Relaxed crystal structures

Ti3N4 (R-3m), relaxed in r2SCAN:
{"group": "R-3m", "cell": {"a": 3.24, "c": 25.883}, "sites": [["Ti", "3a", 0, 0, 0], ["Ti", "6c", 0, 0, 0.2211], ["N", "6c", 0, 0, 0.2949], ["N", "6c", 0, 0, 0.1274]]}

Ti7N9 (P4/mmm), relaxed in r2SCAN:
{"group": "P4/mmm", "cell": {"a": 2.974, "c": 18.097}, "sites": [["N", "1a", 0, 0, 0], ["Ti", "1c", 0.5, 0.5, 0], ["Ti", "2g", 0, 0, 0.1165], ["N", "2h", 0.5, 0.5, 0.1175], ["N", "2g", 0, 0, 0.235], ["Ti", "2h", 0.5, 0.5, 0.2357], ["Ti", "2g", 0, 0, 0.352], ["N", "2h", 0.5, 0.5, 0.35], ["N", "2g", 0, 0, 0.4689]]}

Ti33N38 (P4/mmm), relaxed in r2SCAN:
{"group": "P4/mmm", "cell": {"a": 5.917, "c": 22.233}, "sites": [["Ti", "1c", 0.5, 0.5, 0], ["Ti", "2f", 0, 0.5, 0], ["N", "4j", 0.2562, 0.2562, 0], ["Ti", "8r", 0.2501, 0.2501, 0.094], ["N", "2g", 0, 0, 0.0983], ["N", "2h", 0.5, 0.5, 0.0919], ["N", "4i", 0, 0.5, 0.0952], ["Ti", "2g", 0, 0, 0.1894], ["Ti", "4i", 0, 0.5, 0.19], ["N", "8r", 0.2438, 0.2438, 0.1889], ["Ti", "8r", 0.2505, 0.2505, 0.282], ["N", "2g", 0, 0, 0.2851], ["N", "2h", 0.5, 0.5, 0.2893], ["N", "4i", 0, 0.5, 0.2845], ["Ti", "2g", 0, 0, 0.3829], ["Ti", "2h", 0.5, 0.5, 0.3765], ["Ti", "4i", 0, 0.5, 0.3741], ["N", "8r", 0.2531, 0.2531, 0.3805], ["N", "2g", 0, 0, 0.4742]]}

Ti31N38 (P-4m2), relaxed in r2SCAN:
{"group": "P-4m2", "cell": {"a": 5.924, "c": 22.468}, "sites": [["Ti", "1b", 0.5, 0.5, 0], ["Ti", "2g", 0, 0.5, -0.0023], ["N", "4h", 0.2564, 0.2564, 0], ["Ti", "8l", 0.2389, 0.2497, 0.0938], ["N", "2e", 0, 0, 0.0971], ["N", "2f", 0.5, 0.5, 0.0929], ["N", "2g", 0, 0.5, 0.0896], ["N", "2g", 0, 0.5, 0.906], ["Ti", "2e", 0, 0, 0.1893], ["Ti", "2f", 0.5, 0.5, 0.1845], ["Ti", "2g", 0, 0.5, 0.8131], ["N", "8l", 0.2551, 0.2441, 0.1869], ["Ti", "8l", 0.2532, 0.2609, 0.2806], ["N", "2e", 0, 0, 0.2809], ["N", "2f", 0.5, 0.5, 0.2766], ["N", "2g", 0, 0.5, 0.2869], ["N", "2g", 0, 0.5, 0.718], ["Ti", "2e", 0, 0, 0.3714], ["Ti", "2g", 0, 0.5, 0.3727], ["Ti", "2g", 0, 0.5, 0.631], ["N", "8l", 0.24, 0.2393, 0.3721], ["N", "2e", 0, 0, 0.4754]]}

Ti16N19 (Pmm2), no spin, relaxed in r2SCAN:
{"group": "Pmm2", "cell": {"a": 5.928, "b": 5.92, "c": 22.315}, "sites": [["Ti", "1d", 0.5, 0.5, 0], ["Ti", "1b", 0, 0.5, 0.9989], ["Ti", "1c", 0.5, 0, 0.0034], ["N", "4i", 0.2564, 0.2564, 0.0011], ["Ti", "4i", 0.2387, 0.2505, 0.0945], ["Ti", "4i", 0.2499, 0.2386, 0.9069], ["N", "1a", 0, 0, 0.0986], ["N", "1a", 0, 0, 0.9033], ["N", "1d", 0.5, 0.5, 0.0955], ["N", "1d", 0.5, 0.5, 0.9075], ["N", "1b", 0, 0.5, 0.0917], ["N", "1c", 0.5, 0, 0.9101], ["N", "1b", 0, 0.5, 0.906], ["N", "1c", 0.5, 0, 0.0959], ["Ti", "1a", 0, 0, 0.1913], ["Ti", "1a", 0, 0, 0.8104], ["Ti", "1d", 0.5, 0.5, 0.1892], ["Ti", "1d", 0.5, 0.5, 0.8154], ["Ti", "1b", 0, 0.5, 0.8129], ["Ti", "1c", 0.5, 0, 0.1877], ["N", "4i", 0.2562, 0.2449, 0.1887], ["N", "4i", 0.2435, 0.2556, 0.8128], ["Ti", "4i", 0.2433, 0.2517, 0.2809], ["Ti", "4i", 0.2609, 0.2526, 0.7182], ["N", "1a", 0, 0, 0.2838], ["N", "1a", 0, 0, 0.718], ["N", "1d", 0.5, 0.5, 0.2834], ["N", "1d", 0.5, 0.5, 0.7225], ["N", "1b", 0, 0.5, 0.2895], ["N", "1c", 0.5, 0, 0.7123], ["N", "1b", 0, 0.5, 0.7171], ["N", "1c", 0.5, 0, 0.2844], ["Ti", "1a", 0, 0, 0.377], ["Ti", "1a", 0, 0, 0.6264], ["Ti", "1b", 0, 0.5, 0.3766], ["Ti", "1c", 0.5, 0, 0.6257], ["Ti", "1b", 0, 0.5, 0.6294], ["Ti", "1c", 0.5, 0, 0.3726], ["Ti", "1d", 0.5, 0.5, 0.3723], ["N", "4i", 0.2531, 0.252, 0.3794], ["N", "4i", 0.2397, 0.2405, 0.6263], ["N", "1a", 0, 0, 0.474], ["N", "1a", 0, 0, 0.5239]]}

AlTi33N36 (P4mm), relaxed in r2SCAN:
{"group": "P4mm", "cell": {"a": 4.215, "c": 39.197}, "sites": [["Ti", "1a", 0, 0, 0.999], ["Ti", "1b", 0.5, 0.5, 0.0025], ["N", "2c", 0.5, 0, -0.0009], ["Ti", "2c", 0.5, 0, 0.0532], ["N", "1a", 0, 0, 0.0539], ["N", "1b", 0.5, 0.5, 0.0529], ["Ti", "1a", 0, 0, 0.1082], ["Ti", "1b", 0.5, 0.5, 0.1068], ["N", "2c", 0.5, 0, 0.1076], ["Ti", "2c", 0.5, 0, 0.1618], ["N", "1a", 0, 0, 0.1614], ["N", "1b", 0.5, 0.5, 0.1614], ["Ti", "1a", 0, 0, 0.2147], ["Ti", "1b", 0.5, 0.5, 0.2161], ["N", "2c", 0.5, 0, 0.2158], ["Ti", "2c", 0.5, 0, 0.2698], ["N", "1a", 0, 0, 0.2696], ["N", "1b", 0.5, 0.5, 0.2698], ["Ti", "1a", 0, 0, 0.3243], ["Ti", "1b", 0.5, 0.5, 0.3234], ["N", "2c", 0.5, 0, 0.3237], ["Ti", "2c", 0.5, 0, 0.3777], ["N", "1a", 0, 0, 0.3781], ["N", "1b", 0.5, 0.5, 0.3777], ["Ti", "1a", 0, 0, 0.4318], ["Ti", "1b", 0.5, 0.5, 0.4322], ["N", "2c", 0.5, 0, 0.4319], ["Ti", "2c", 0.5, 0, 0.486], ["N", "1a", 0, 0, 0.4857], ["N", "1b", 0.5, 0.5, 0.4862], ["Ti", "1a", 0, 0, 0.5398], ["Ti", "1b", 0.5, 0.5, 0.5399], ["N", "2c", 0.5, 0, 0.5401], ["Ti", "2c", 0.5, 0, 0.5942], ["N", "1a", 0, 0, 0.5944], ["N", "1b", 0.5, 0.5, 0.5937], ["Ti", "1a", 0, 0, 0.6488], ["Ti", "1b", 0.5, 0.5, 0.6477], ["N", "2c", 0.5, 0, 0.6481], ["Ti", "2c", 0.5, 0, 0.7021], ["N", "1a", 0, 0, 0.702], ["N", "1b", 0.5, 0.5, 0.7027], ["Ti", "1a", 0, 0, 0.7552], ["Ti", "1b", 0.5, 0.5, 0.7577], ["N", "2c", 0.5, 0, 0.7561], ["Ti", "2c", 0.5, 0, 0.8099], ["N", "1a", 0, 0, 0.8124], ["N", "1b", 0.5, 0.5, 0.8104], ["Al", "1a", 0, 0, 0.8652], ["Ti", "1b", 0.5, 0.5, 0.8604], ["N", "2c", 0.5, 0, 0.8645], ["N", "1a", 0, 0, 0.9171], ["N", "1a", 0, 0, 0.9458]]}

AlTi36N40 (P4mm), relaxed in r2SCAN:
{"group": "P4mm", "cell": {"a": 4.205, "c": 43.499}, "sites": [["Ti", "1a", 0, 0, 0.9992], ["Ti", "1b", 0.5, 0.5, 0.0019], ["N", "2c", 0.5, 0, 0.9988], ["Ti", "2c", 0.5, 0, 0.0477], ["N", "1a", 0, 0, 0.0483], ["N", "1b", 0.5, 0.5, 0.0475], ["Ti", "1a", 0, 0, 0.0974], ["Ti", "1b", 0.5, 0.5, 0.0961], ["N", "2c", 0.5, 0, 0.0967], ["Ti", "2c", 0.5, 0, 0.1456], ["N", "1a", 0, 0, 0.1454], ["N", "1b", 0.5, 0.5, 0.1454], ["Ti", "1a", 0, 0, 0.1935], ["Ti", "1b", 0.5, 0.5, 0.1947], ["N", "2c", 0.5, 0, 0.1944], ["Ti", "2c", 0.5, 0, 0.2431], ["N", "1a", 0, 0, 0.243], ["N", "1b", 0.5, 0.5, 0.2431], ["Ti", "1a", 0, 0, 0.2922], ["Ti", "1b", 0.5, 0.5, 0.2916], ["N", "2c", 0.5, 0, 0.2919], ["Ti", "2c", 0.5, 0, 0.3407], ["N", "1a", 0, 0, 0.3407], ["N", "1b", 0.5, 0.5, 0.3406], ["Ti", "1a", 0, 0, 0.3892], ["Ti", "1b", 0.5, 0.5, 0.3894], ["N", "2c", 0.5, 0, 0.3895], ["Ti", "2c", 0.5, 0, 0.4384], ["N", "1a", 0, 0, 0.4382], ["N", "1b", 0.5, 0.5, 0.4382], ["Ti", "1a", 0, 0, 0.4872], ["Ti", "1b", 0.5, 0.5, 0.4871], ["N", "2c", 0.5, 0, 0.487], ["Ti", "2c", 0.5, 0, 0.5355], ["N", "1a", 0, 0, 0.5359], ["N", "1b", 0.5, 0.5, 0.5361], ["Ti", "1a", 0, 0, 0.5849], ["Ti", "1b", 0.5, 0.5, 0.5851], ["N", "2c", 0.5, 0, 0.5844], ["Ti", "2c", 0.5, 0, 0.6333], ["N", "1a", 0, 0, 0.6334], ["N", "1b", 0.5, 0.5, 0.6337], ["Ti", "1a", 0, 0, 0.6825], ["Ti", "1b", 0.5, 0.5, 0.682], ["N", "2c", 0.5, 0, 0.6826], ["Ti", "2c", 0.5, 0, 0.7357], ["N", "1a", 0, 0, 0.7289], ["N", "1b", 0.5, 0.5, 0.7319], ["Ti", "1b", 0.5, 0.5, 0.7803], ["N", "2c", 0.5, 0, 0.7796], ["Ti", "2c", 0.5, 0, 0.8248], ["N", "1a", 0, 0, 0.8317], ["N", "1b", 0.5, 0.5, 0.8279], ["Al", "1a", 0, 0, 0.8763], ["Ti", "1b", 0.5, 0.5, 0.873], ["N", "2c", 0.5, 0, 0.8769], ["N", "1a", 0, 0, 0.9247], ["N", "1a", 0, 0, 0.9504]]}

Ti4N5 (P-4m2), relaxed in r2SCAN:
{"group": "P-4m2", "cell": {"a": 4.156, "c": 22.743}, "sites": [["Ti", "1a", 0, 0, 0], ["Ti", "1b", 0.5, 0.5, 0], ["N", "2g", 0, 0.5, 0.0008], ["Ti", "2g", 0, 0.5, 0.0947], ["Ti", "2g", 0, 0.5, 0.906], ["N", "2e", 0, 0, 0.0947], ["N", "2f", 0.5, 0.5, 0.0947], ["Ti", "2e", 0, 0, 0.1969], ["Ti", "2f", 0.5, 0.5, 0.1961], ["N", "2g", 0, 0.5, 0.1892], ["N", "2g", 0, 0.5, 0.8168], ["Ti", "2g", 0, 0.5, 0.2811], ["N", "2e", 0, 0, 0.2821], ["N", "2f", 0.5, 0.5, 0.2819], ["Ti", "2e", 0, 0, 0.3677], ["Ti", "2f", 0.5, 0.5, 0.3655], ["N", "2g", 0, 0.5, 0.3726], ["N", "2g", 0, 0.5, 0.619], ["N", "2e", 0, 0, 0.4758]]}

Ti5N6 (P-4m2), relaxed in r2SCAN:
{"group": "P-4m2", "cell": {"a": 4.17, "c": 26.979}, "sites": [["N", "1a", 0, 0, 0], ["N", "1b", 0.5, 0.5, 0], ["Ti", "2g", 0, 0.5, -0.001], ["Ti", "2e", 0, 0, 0.0792], ["Ti", "2f", 0.5, 0.5, 0.0793], ["N", "2g", 0, 0.5, 0.0794], ["N", "2g", 0, 0.5, 0.921], ["Ti", "2g", 0, 0.5, 0.1599], ["Ti", "2g", 0, 0.5, 0.8418], ["N", "2e", 0, 0, 0.1587], ["N", "2f", 0.5, 0.5, 0.1588], ["Ti", "2e", 0, 0, 0.2447], ["Ti", "2f", 0.5, 0.5, 0.244], ["N", "2g", 0, 0.5, 0.2384], ["N", "2g", 0, 0.5, 0.7665], ["Ti", "2g", 0, 0.5, 0.3156], ["N", "2e", 0, 0, 0.3166], ["N", "2f", 0.5, 0.5, 0.3164], ["Ti", "2e", 0, 0, 0.3885], ["Ti", "2f", 0.5, 0.5, 0.3867], ["N", "2g", 0, 0.5, 0.3925], ["N", "2g", 0, 0.5, 0.6002], ["N", "2e", 0, 0, 0.4796]]}

Ti29N32 (Pmm2), relaxed in r2SCAN:
{"group": "Pmm2", "cell": {"a": 4.206, "b": 4.201, "c": 35.19}, "sites": [["Ti", "1a", 0, 0, 0.9989], ["Ti", "1d", 0.5, 0.5, 0.0017], ["N", "1b", 0, 0.5, 0.9975], ["N", "1c", 0.5, 0, 0.9976], ["Ti", "1b", 0, 0.5, 0.0583], ["Ti", "1c", 0.5, 0, 0.0582], ["N", "1a", 0, 0, 0.0586], ["N", "1d", 0.5, 0.5, 0.058], ["Ti", "1a", 0, 0, 0.119], ["Ti", "1d", 0.5, 0.5, 0.1179], ["N", "1b", 0, 0.5, 0.119], ["N", "1c", 0.5, 0, 0.119], ["Ti", "1b", 0, 0.5, 0.1795], ["Ti", "1c", 0.5, 0, 0.1795], ["N", "1a", 0, 0, 0.1788], ["N", "1d", 0.5, 0.5, 0.1788], ["Ti", "1a", 0, 0, 0.2386], ["Ti", "1d", 0.5, 0.5, 0.2396], ["N", "1b", 0, 0.5, 0.2396], ["N", "1c", 0.5, 0, 0.2396], ["Ti", "1b", 0, 0.5, 0.2997], ["Ti", "1c", 0.5, 0, 0.2996], ["N", "1a", 0, 0, 0.2998], ["N", "1d", 0.5, 0.5, 0.2999], ["Ti", "1a", 0, 0, 0.3608], ["Ti", "1d", 0.5, 0.5, 0.3602], ["N", "1b", 0, 0.5, 0.36], ["N", "1c", 0.5, 0, 0.3598], ["Ti", "1b", 0, 0.5, 0.4204], ["Ti", "1c", 0.5, 0, 0.4202], ["N", "1a", 0, 0, 0.4207], ["N", "1d", 0.5, 0.5, 0.4205], ["Ti", "1a", 0, 0, 0.4806], ["Ti", "1d", 0.5, 0.5, 0.4808], ["N", "1b", 0, 0.5, 0.4808], ["N", "1c", 0.5, 0, 0.4809], ["Ti", "1b", 0, 0.5, 0.5414], ["Ti", "1c", 0.5, 0, 0.5419], ["N", "1a", 0, 0, 0.5408], ["N", "1d", 0.5, 0.5, 0.5409], ["Ti", "1a", 0, 0, 0.6011], ["Ti", "1d", 0.5, 0.5, 0.6011], ["N", "1b", 0, 0.5, 0.6021], ["N", "1c", 0.5, 0, 0.6016], ["Ti", "1b", 0, 0.5, 0.6632], ["Ti", "1c", 0.5, 0, 0.6619], ["N", "1a", 0, 0, 0.6621], ["N", "1d", 0.5, 0.5, 0.6621], ["Ti", "1a", 0, 0, 0.7275], ["Ti", "1d", 0.5, 0.5, 0.7269], ["N", "1b", 0, 0.5, 0.7229], ["N", "1c", 0.5, 0, 0.7192], ["Ti", "1b", 0, 0.5, 0.7817], ["N", "1a", 0, 0, 0.7825], ["N", "1d", 0.5, 0.5, 0.7825], ["Ti", "1a", 0, 0, 0.8378], ["Ti", "1d", 0.5, 0.5, 0.8361], ["N", "1b", 0, 0.5, 0.8406], ["N", "1c", 0.5, 0, 0.8459], ["N", "1a", 0, 0, 0.905], ["N", "1a", 0, 0, 0.9365]]}

AlTi35N40 (P4mm), relaxed in r2SCAN:
{"group": "P4mm", "cell": {"a": 4.195, "c": 43.691}, "sites": [["Ti", "1a", 0, 0, 0.9996], ["Ti", "1b", 0.5, 0.5, 0.0028], ["N", "2c", 0.5, 0, 0.9987], ["Ti", "2c", 0.5, 0, 0.051], ["N", "1a", 0, 0, 0.0445], ["N", "1b", 0.5, 0.5, 0.0477], ["Ti", "1b", 0.5, 0.5, 0.0952], ["N", "2c", 0.5, 0, 0.0959], ["Ti", "2c", 0.5, 0, 0.1398], ["N", "1a", 0, 0, 0.1464], ["N", "1b", 0.5, 0.5, 0.1433], ["Ti", "1a", 0, 0, 0.1927], ["Ti", "1b", 0.5, 0.5, 0.1933], ["N", "2c", 0.5, 0, 0.1924], ["Ti", "2c", 0.5, 0, 0.2415], ["N", "1a", 0, 0, 0.2415], ["N", "1b", 0.5, 0.5, 0.2413], ["Ti", "1a", 0, 0, 0.2899], ["Ti", "1b", 0.5, 0.5, 0.2896], ["N", "2c", 0.5, 0, 0.2903], ["Ti", "2c", 0.5, 0, 0.3391], ["N", "1a", 0, 0, 0.3385], ["N", "1b", 0.5, 0.5, 0.3384], ["Ti", "1a", 0, 0, 0.3869], ["Ti", "1b", 0.5, 0.5, 0.387], ["N", "2c", 0.5, 0, 0.3876], ["Ti", "2c", 0.5, 0, 0.436], ["N", "1a", 0, 0, 0.4359], ["N", "1b", 0.5, 0.5, 0.4359], ["Ti", "1a", 0, 0, 0.485], ["Ti", "1b", 0.5, 0.5, 0.4848], ["N", "2c", 0.5, 0, 0.4843], ["Ti", "2c", 0.5, 0, 0.5327], ["N", "1a", 0, 0, 0.5334], ["N", "1b", 0.5, 0.5, 0.5335], ["Ti", "1a", 0, 0, 0.5821], ["Ti", "1b", 0.5, 0.5, 0.5823], ["N", "2c", 0.5, 0, 0.5815], ["Ti", "2c", 0.5, 0, 0.6303], ["N", "1a", 0, 0, 0.6303], ["N", "1b", 0.5, 0.5, 0.6306], ["Ti", "1a", 0, 0, 0.6791], ["Ti", "1b", 0.5, 0.5, 0.6785], ["N", "2c", 0.5, 0, 0.6795], ["Ti", "2c", 0.5, 0, 0.7321], ["N", "1a", 0, 0, 0.7255], ["N", "1b", 0.5, 0.5, 0.7285], ["Ti", "1b", 0.5, 0.5, 0.7767], ["N", "2c", 0.5, 0, 0.776], ["Ti", "2c", 0.5, 0, 0.8209], ["N", "1a", 0, 0, 0.8279], ["N", "1b", 0.5, 0.5, 0.8241], ["Al", "1a", 0, 0, 0.8721], ["Ti", "1b", 0.5, 0.5, 0.8692], ["N", "2c", 0.5, 0, 0.8732], ["N", "1a", 0, 0, 0.9214], ["N", "1a", 0, 0, 0.9469]]}

AlTi36N40 (P4), relaxed in r2SCAN:
{"group": "P4", "cell": {"a": 6.655, "c": 16.859}, "sites": [["Ti", "4d", 0.1944, 0.3808, 0], ["N", "1b", 0.5, 0.5, 0.9968], ["N", "4d", 0.3102, 0.1007, 0.001], ["Ti", "1b", 0.5, 0.5, 0.1221], ["Ti", "4d", 0.2941, 0.0964, 0.1225], ["N", "1a", 0, 0, 0.1292], ["N", "4d", 0.2017, 0.4011, 0.1256], ["Ti", "1a", 0, 0, 0.2538], ["Ti", "4d", 0.2049, 0.4008, 0.255], ["N", "1b", 0.5, 0.5, 0.246], ["N", "4d", 0.2997, 0.0994, 0.251], ["Ti", "4d", 0.3, 0.112, 0.3792], ["N", "1a", 0, 0, 0.3718], ["N", "4d", 0.1898, 0.3981, 0.3758], ["Ti", "4d", 0.201, 0.3888, 0.4974], ["N", "1b", 0.5, 0.5, 0.5062], ["N", "4d", 0.3106, 0.1018, 0.5002], ["Ti", "1b", 0.5, 0.5, 0.6253], ["Ti", "4d", 0.2957, 0.0987, 0.6203], ["N", "1a", 0, 0, 0.6283], ["N", "4d", 0.2009, 0.4009, 0.6254], ["Ti", "1a", 0, 0, 0.75], ["Ti", "4d", 0.1969, 0.3923, 0.7518], ["N", "1b", 0.5, 0.5, 0.755], ["N", "4d", 0.3008, 0.0995, 0.7507], ["Al", "1b", 0.5, 0.5, 0.8774], ["Ti", "4d", 0.292, 0.0947, 0.8796], ["N", "1a", 0, 0, 0.8737], ["N", "4d", 0.2092, 0.4037, 0.876]]}

AlTi36N40 (P-4), relaxed in r2SCAN:
{"group": "P-4", "cell": {"a": 9.43, "c": 8.43}, "sites": [["Al", "1a", 0, 0, 0], ["N", "4h", 0.1573, 0.0528, 0.1275], ["N", "4h", 0.4471, 0.1495, 0.1247], ["N", "4h", 0.7422, 0.2496, 0.1249], ["N", "4h", 0.0526, 0.3575, 0.1251], ["N", "4h", 0.3463, 0.4522, 0.1248], ["Ti", "4h", 0.1505, 0.5619, 0.1243], ["Ti", "4h", 0.2413, 0.2498, 0.1188], ["Ti", "4h", 0.3416, 0.9495, 0.1168], ["Ti", "4h", 0.4557, 0.6476, 0.1252], ["Ti", "4h", 0.1414, 0.0483, 0.3638], ["Ti", "4h", 0.4452, 0.1493, 0.3729], ["Ti", "4h", 0.7523, 0.244, 0.3691], ["Ti", "4h", 0.0473, 0.3446, 0.3676], ["Ti", "4h", 0.3488, 0.4521, 0.3759], ["N", "4h", 0.05, 0.8505, 0.3822], ["N", "4h", 0.1492, 0.5511, 0.3756], ["N", "4h", 0.2478, 0.2493, 0.3739], ["N", "4h", 0.3494, 0.9511, 0.3733], ["N", "4h", 0.4506, 0.652, 0.3747]]}
